Relaxed structures from a DFT study of NH adsorbed on Mo(110) precovered with 12.5 NH per nm²

They can include metastable forms and reference structures, such as a clean host or a free molecule. Learned potentials proposed many of the starting structures, and made any amorphous part.

A slab (H15Mo64N15), relaxed in rev-vdW-DF2 with the first 32 atoms held:
94
Lattice="10.9074 0 0 -3.6358 10.2836 0 0 0 22.5" pbc="T T F"
Mo 0 0 6
Mo 2.727 0 6
Mo 5.454 0 6
Mo 8.181 0 6
Mo -0.909 2.571 6
Mo 1.818 2.571 6
Mo 4.545 2.571 6
Mo 7.272 2.571 6
Mo -1.818 5.142 6
Mo 0.909 5.142 6
Mo 3.636 5.142 6
Mo 6.363 5.142 6
Mo -2.727 7.713 6
Mo 0 7.713 6
Mo 2.727 7.713 6
Mo 5.454 7.713 6
Mo 0.909 1.285 8.226
Mo 3.636 1.285 8.226
Mo 6.363 1.285 8.226
Mo 9.089 1.285 8.226
Mo 0 3.856 8.226
Mo 2.727 3.856 8.226
Mo 5.454 3.856 8.226
Mo 8.181 3.856 8.226
Mo -0.909 6.427 8.226
Mo 1.818 6.427 8.226
Mo 4.545 6.427 8.226
Mo 7.272 6.427 8.226
Mo -1.818 8.998 8.226
Mo 0.909 8.998 8.226
Mo 3.636 8.998 8.226
Mo 6.363 8.998 8.226
Mo -1.781 5.132 10.42
Mo -2.659 7.712 10.431
Mo 0.07 7.708 10.432
Mo 2.799 7.715 10.42
Mo 5.532 7.711 10.425
Mo -3.629 10.274 10.441
Mo 8.181 0 10.474
Mo 1.784 2.579 10.531
Mo 4.501 2.587 10.539
Mo 7.218 2.576 10.468
Mo 9.955 2.568 10.474
Mo 0.947 5.103 10.483
Mo 3.687 5.115 10.462
Mo 6.425 5.114 10.466
Mo -0.916 10.277 10.452
Mo 1.81 10.274 10.452
Mo -0.545 6.445 12.637
Mo 4.932 6.438 12.621
Mo 7.69 6.417 12.643
Mo 2.206 6.452 12.626
Mo 8.949 1.152 12.686
Mo -1.682 8.94 12.745
Mo 3.769 8.9 12.744
Mo 6.503 8.919 12.742
Mo 0.753 1.187 12.765
Mo 3.509 1.157 12.768
Mo 6.247 1.161 12.753
Mo 7.704 3.731 12.803
Mo -0.486 3.8 12.79
Mo 1.045 8.934 12.753
Mo 2.202 3.762 12.963
Mo 4.951 3.75 12.957
N 0.84 5.281 13.723
N 3.563 5.271 13.74
N 6.296 5.25 13.701
N 9.029 5.137 13.777
N 2.088 0.277 14.007
N 4.846 0.268 14.011
N 7.594 0.278 13.976
N 10.251 0.289 13.98
N -0.353 7.997 13.984
N 2.374 7.995 13.992
N 5.112 7.986 13.979
N 7.828 7.986 13.979
N 0.755 2.745 14.088
N 3.567 2.718 14.099
N 6.373 2.722 14.072
H 6.341 5.246 14.731
H 9.026 5.232 14.804
H 0.788 5.287 14.753
H 3.561 5.324 14.77
H 7.657 0.238 15
H 2.121 0.261 15.034
H 4.882 0.259 15.038
H 10.236 0.269 15.007
H -0.318 7.981 15.01
H 2.398 7.97 15.019
H 5.156 7.955 15.005
H 7.866 7.982 15.006
H 0.778 2.622 15.109
H 3.587 2.557 15.115
H 6.384 2.554 15.087

A slab (H15Mo64N15), relaxed in rev-vdW-DF2 with the first 32 atoms held:
94
Lattice="10.9074 0 0 -3.6358 10.2836 0 0 0 22.5" pbc="T T F"
Mo 0 0 6
Mo 2.727 0 6
Mo 5.454 0 6
Mo 8.181 0 6
Mo -0.909 2.571 6
Mo 1.818 2.571 6
Mo 4.545 2.571 6
Mo 7.272 2.571 6
Mo -1.818 5.142 6
Mo 0.909 5.142 6
Mo 3.636 5.142 6
Mo 6.363 5.142 6
Mo -2.727 7.713 6
Mo 0 7.713 6
Mo 2.727 7.713 6
Mo 5.454 7.713 6
Mo 0.909 1.285 8.226
Mo 3.636 1.285 8.226
Mo 6.363 1.285 8.226
Mo 9.089 1.285 8.226
Mo 0 3.856 8.226
Mo 2.727 3.856 8.226
Mo 5.454 3.856 8.226
Mo 8.181 3.856 8.226
Mo -0.909 6.427 8.226
Mo 1.818 6.427 8.226
Mo 4.545 6.427 8.226
Mo 7.272 6.427 8.226
Mo -1.818 8.998 8.226
Mo 0.909 8.998 8.226
Mo 3.636 8.998 8.226
Mo 6.363 8.998 8.226
Mo 8.157 0.062 10.42
Mo -0.906 2.566 10.442
Mo 7.251 2.64 10.43
Mo 9.073 5.141 10.414
Mo 6.335 5.21 10.413
Mo 8.17 7.713 10.441
Mo 5.436 7.775 10.424
Mo 5.405 0.033 10.464
Mo 1.833 2.54 10.532
Mo 4.498 2.615 10.461
Mo 0.938 5.11 10.493
Mo 3.599 5.183 10.455
Mo 0.01 7.676 10.532
Mo 2.691 7.748 10.456
Mo -0.895 10.257 10.536
Mo 7.263 10.278 10.456
Mo 6.234 1.618 12.61
Mo 5.344 4.207 12.617
Mo 4.461 6.775 12.627
Mo 3.535 9.342 12.625
Mo 8.97 1.369 12.736
Mo -0.146 3.758 12.703
Mo 8.064 3.916 12.683
Mo -0.959 6.269 12.679
Mo 6.261 9.085 12.749
Mo 0.808 1.144 12.767
Mo 7.215 6.486 12.75
Mo -1.902 8.838 12.76
Mo 2.811 3.316 12.939
Mo 1.934 5.908 12.924
Mo 1.008 8.482 12.943
Mo 3.707 0.748 12.957
N 4.684 2.523 13.723
N 3.787 5.093 13.748
N 1.967 10.236 13.742
N 2.889 7.66 13.751
N 7.646 2.334 13.948
N -0.497 2.145 13.986
N 1.324 4.276 14.02
N 6.795 4.86 13.967
N 0.458 6.794 14.033
N -2.219 7.167 13.994
N 5.873 7.447 13.976
N -3.179 9.798 14.011
N 4.93 10.029 13.982
N 2.268 1.699 14.097
N -0.443 9.388 14.093
H 4.722 2.541 14.754
H 3.843 5.112 14.779
H 2.942 7.66 14.781
H 2.013 10.244 14.773
H -0.521 2.173 15.012
H 7.584 2.396 14.971
H 1.19 4.218 15.038
H 6.756 4.845 14.993
H 0.298 6.788 15.049
H -2.195 7.21 15.021
H 5.835 7.482 15.002
H -3.193 9.814 15.04
H 4.901 10.065 15.008
H 2.119 1.659 15.115
H -0.597 9.359 15.111

A slab (H15Mo64N15), relaxed in rev-vdW-DF2 with the first 32 atoms held:
94
Lattice="10.9074 0 0 -3.6358 10.2836 0 0 0 22.5" pbc="T T F"
Mo 0 0 6
Mo 2.727 0 6
Mo 5.454 0 6
Mo 8.181 0 6
Mo -0.909 2.571 6
Mo 1.818 2.571 6
Mo 4.545 2.571 6
Mo 7.272 2.571 6
Mo -1.818 5.142 6
Mo 0.909 5.142 6
Mo 3.636 5.142 6
Mo 6.363 5.142 6
Mo -2.727 7.713 6
Mo 0 7.713 6
Mo 2.727 7.713 6
Mo 5.454 7.713 6
Mo 0.909 1.285 8.226
Mo 3.636 1.285 8.226
Mo 6.363 1.285 8.226
Mo 9.089 1.285 8.226
Mo 0 3.856 8.226
Mo 2.727 3.856 8.226
Mo 5.454 3.856 8.226
Mo 8.181 3.856 8.226
Mo -0.909 6.427 8.226
Mo 1.818 6.427 8.226
Mo 4.545 6.427 8.226
Mo 7.272 6.427 8.226
Mo -1.818 8.998 8.226
Mo 0.909 8.998 8.226
Mo 3.636 8.998 8.226
Mo 6.363 8.998 8.226
Mo 5.408 0.033 10.445
Mo 8.165 0.059 10.413
Mo 4.492 2.612 10.445
Mo 7.232 2.618 10.45
Mo 6.338 5.204 10.432
Mo 2.691 7.759 10.435
Mo 5.431 7.78 10.427
Mo 7.261 10.279 10.445
Mo 1.843 2.545 10.525
Mo 9.993 2.565 10.451
Mo 0.941 5.111 10.533
Mo 9.079 5.129 10.453
Mo 3.6 5.19 10.457
Mo 0.015 7.679 10.5
Mo 8.178 7.706 10.46
Mo -0.902 10.247 10.487
Mo 6.245 1.555 12.595
Mo 5.351 4.199 12.622
Mo 4.44 6.806 12.632
Mo 3.533 9.359 12.612
Mo 8.986 1.395 12.735
Mo 8.069 3.961 12.745
Mo -1.901 8.846 12.747
Mo 6.26 9.109 12.743
Mo 3.636 0.814 12.825
Mo 0.834 1.135 12.767
Mo -0.082 3.712 12.759
Mo -0.975 6.292 12.76
Mo 7.163 6.536 12.753
Mo 1.008 8.487 12.852
Mo 2.819 3.347 12.958
Mo 1.916 5.928 12.951
N 4.72 2.46 13.725
N 3.799 5.111 13.742
N 2.861 7.731 13.752
N 7.626 2.31 13.943
N -0.466 2.09 14.003
N -1.371 4.663 14
N 6.744 4.898 13.979
N -2.264 7.237 14.009
N 5.84 7.482 13.986
N -0.319 9.49 14.025
N -3.176 9.799 14.012
N 4.915 10.051 13.97
N 2.272 1.714 14.089
N 1.372 4.287 14.086
N 0.469 6.87 14.065
H 4.751 2.476 14.755
H 3.859 5.135 14.773
H 2.911 7.732 14.781
H -0.486 2.121 15.029
H 7.568 2.343 14.968
H -1.394 4.705 15.026
H 6.709 4.931 15.005
H -2.286 7.255 15.036
H 5.809 7.524 15.012
H -0.516 9.447 15.034
H -3.208 9.823 15.039
H 4.886 10.089 14.995
H 2.191 1.657 15.112
H 1.216 4.246 15.102
H 0.364 6.878 15.089

A slab (H15Mo64N15), relaxed in rev-vdW-DF2 with the first 32 atoms held:
94
Lattice="10.9074 0 0 -3.6358 10.2836 0 0 0 22.5" pbc="T T F"
Mo 0 0 6
Mo 2.727 0 6
Mo 5.454 0 6
Mo 8.181 0 6
Mo -0.909 2.571 6
Mo 1.818 2.571 6
Mo 4.545 2.571 6
Mo 7.272 2.571 6
Mo -1.818 5.142 6
Mo 0.909 5.142 6
Mo 3.636 5.142 6
Mo 6.363 5.142 6
Mo -2.727 7.713 6
Mo 0 7.713 6
Mo 2.727 7.713 6
Mo 5.454 7.713 6
Mo 0.909 1.285 8.226
Mo 3.636 1.285 8.226
Mo 6.363 1.285 8.226
Mo 9.089 1.285 8.226
Mo 0 3.856 8.226
Mo 2.727 3.856 8.226
Mo 5.454 3.856 8.226
Mo 8.181 3.856 8.226
Mo -0.909 6.427 8.226
Mo 1.818 6.427 8.226
Mo 4.545 6.427 8.226
Mo 7.272 6.427 8.226
Mo -1.818 8.998 8.226
Mo 0.909 8.998 8.226
Mo 3.636 8.998 8.226
Mo 6.363 8.998 8.226
Mo 10.902 0.001 10.442
Mo -2.654 7.717 10.429
Mo 0.073 7.709 10.412
Mo 2.792 7.716 10.424
Mo 5.521 7.712 10.42
Mo -0.904 10.268 10.414
Mo 1.821 10.274 10.441
Mo 1.778 2.588 10.493
Mo 4.506 2.568 10.532
Mo 7.242 2.575 10.536
Mo 9.964 2.575 10.533
Mo -1.761 5.112 10.461
Mo 0.96 5.121 10.455
Mo 3.681 5.12 10.456
Mo 6.41 5.107 10.464
Mo 4.542 10.274 10.456
Mo -0.542 6.441 12.616
Mo 4.903 6.447 12.625
Mo 7.629 6.417 12.61
Mo 2.175 6.465 12.627
Mo 0.866 1.116 12.704
Mo 3.504 1.186 12.679
Mo -1.722 8.909 12.683
Mo 3.752 8.932 12.749
Mo 6.482 8.914 12.736
Mo 8.991 1.143 12.767
Mo 6.241 1.154 12.76
Mo 0.984 8.964 12.75
Mo -0.535 3.756 12.938
Mo 2.2 3.792 12.924
Mo 4.937 3.778 12.942
Mo 7.652 3.744 12.957
N 0.813 5.268 13.747
N 6.269 5.267 13.742
N 8.999 5.258 13.723
N 3.533 5.277 13.751
N 7.833 7.987 13.948
N 10.369 0.246 13.986
N 4.771 0.297 13.994
N 7.571 0.269 14.011
N 0.865 2.674 14.021
N 3.529 2.697 14.033
N -0.409 8.026 13.966
N 2.337 8.02 13.976
N 5.086 7.991 13.981
N 6.274 2.712 14.093
N 9.029 2.704 14.097
H 0.813 5.328 14.778
H 3.517 5.328 14.781
H 6.262 5.313 14.773
H 9.005 5.299 14.754
H 10.402 0.234 15.013
H 4.803 0.333 15.021
H 7.592 0.26 15.039
H 0.854 2.53 15.039
H 3.577 2.544 15.048
H 7.913 7.949 14.971
H -0.41 7.984 14.992
H 2.382 7.996 15.002
H 5.128 7.976 15.007
H 6.298 2.557 15.111
H 9.042 2.55 15.115

A slab (H14Mo64N14), relaxed in rev-vdW-DF2 with the first 32 atoms held:
92
Lattice="10.9074 0 0 -3.6358 10.2836 0 0 0 22.5" pbc="T T F"
Mo 0 0 6
Mo 2.727 0 6
Mo 5.454 0 6
Mo 8.181 0 6
Mo -0.909 2.571 6
Mo 1.818 2.571 6
Mo 4.545 2.571 6
Mo 7.272 2.571 6
Mo -1.818 5.142 6
Mo 0.909 5.142 6
Mo 3.636 5.142 6
Mo 6.363 5.142 6
Mo -2.727 7.713 6
Mo 0 7.713 6
Mo 2.727 7.713 6
Mo 5.454 7.713 6
Mo 0.909 1.285 8.226
Mo 3.636 1.285 8.226
Mo 6.363 1.285 8.226
Mo 9.089 1.285 8.226
Mo 0 3.856 8.226
Mo 2.727 3.856 8.226
Mo 5.454 3.856 8.226
Mo 8.181 3.856 8.226
Mo -0.909 6.427 8.226
Mo 1.818 6.427 8.226
Mo 4.545 6.427 8.226
Mo 7.272 6.427 8.226
Mo -1.818 8.998 8.226
Mo 0.909 8.998 8.226
Mo 3.636 8.998 8.226
Mo 6.363 8.998 8.226
Mo -1.777 5.137 10.423
Mo -2.661 7.709 10.446
Mo 0.072 7.713 10.437
Mo 2.792 7.72 10.411
Mo -3.626 10.27 10.447
Mo 1.819 10.271 10.447
Mo 2.723 -0.001 10.466
Mo 8.189 0.001 10.471
Mo 1.786 2.576 10.511
Mo 4.504 2.567 10.494
Mo 7.226 2.58 10.469
Mo 9.958 2.578 10.482
Mo 0.946 5.114 10.466
Mo 3.68 5.106 10.457
Mo 6.423 5.103 10.458
Mo 5.524 7.687 10.462
Mo 4.848 6.402 12.608
Mo 2.214 6.486 12.623
Mo 8.975 1.162 12.686
Mo 7.689 6.423 12.655
Mo -0.521 6.463 12.653
Mo 3.776 8.92 12.737
Mo 6.507 8.924 12.749
Mo 0.783 1.22 12.773
Mo 3.533 1.174 12.76
Mo 6.262 1.17 12.764
Mo 5.089 3.684 12.825
Mo 7.769 3.736 12.805
Mo -0.419 3.823 12.787
Mo -1.676 8.954 12.761
Mo 1.048 8.958 12.755
Mo 2.261 3.796 12.861
N 0.928 5.294 13.734
N 6.229 5.269 13.694
N 9.059 5.156 13.786
N 2.117 0.31 14.015
N 4.862 0.293 14.024
N 7.621 0.281 13.976
N 10.277 0.302 13.981
N 3.654 2.882 14.035
N -0.343 8.015 13.998
N 2.386 8.009 13.991
N 5.103 7.963 13.95
N 7.828 7.996 13.991
N 6.456 2.725 14.077
N 0.828 2.776 14.073
H 6.294 5.235 14.721
H -1.847 5.252 14.813
H 0.864 5.29 14.762
H 7.692 0.248 14.999
H 2.149 0.289 15.042
H 10.276 0.289 15.008
H 3.684 2.685 15.044
H 5.155 7.91 14.973
H -0.294 8.007 15.023
H 2.415 7.993 15.017
H 7.87 7.992 15.018
H 4.902 0.27 15.051
H 6.439 2.614 15.098
H 0.891 2.718 15.099
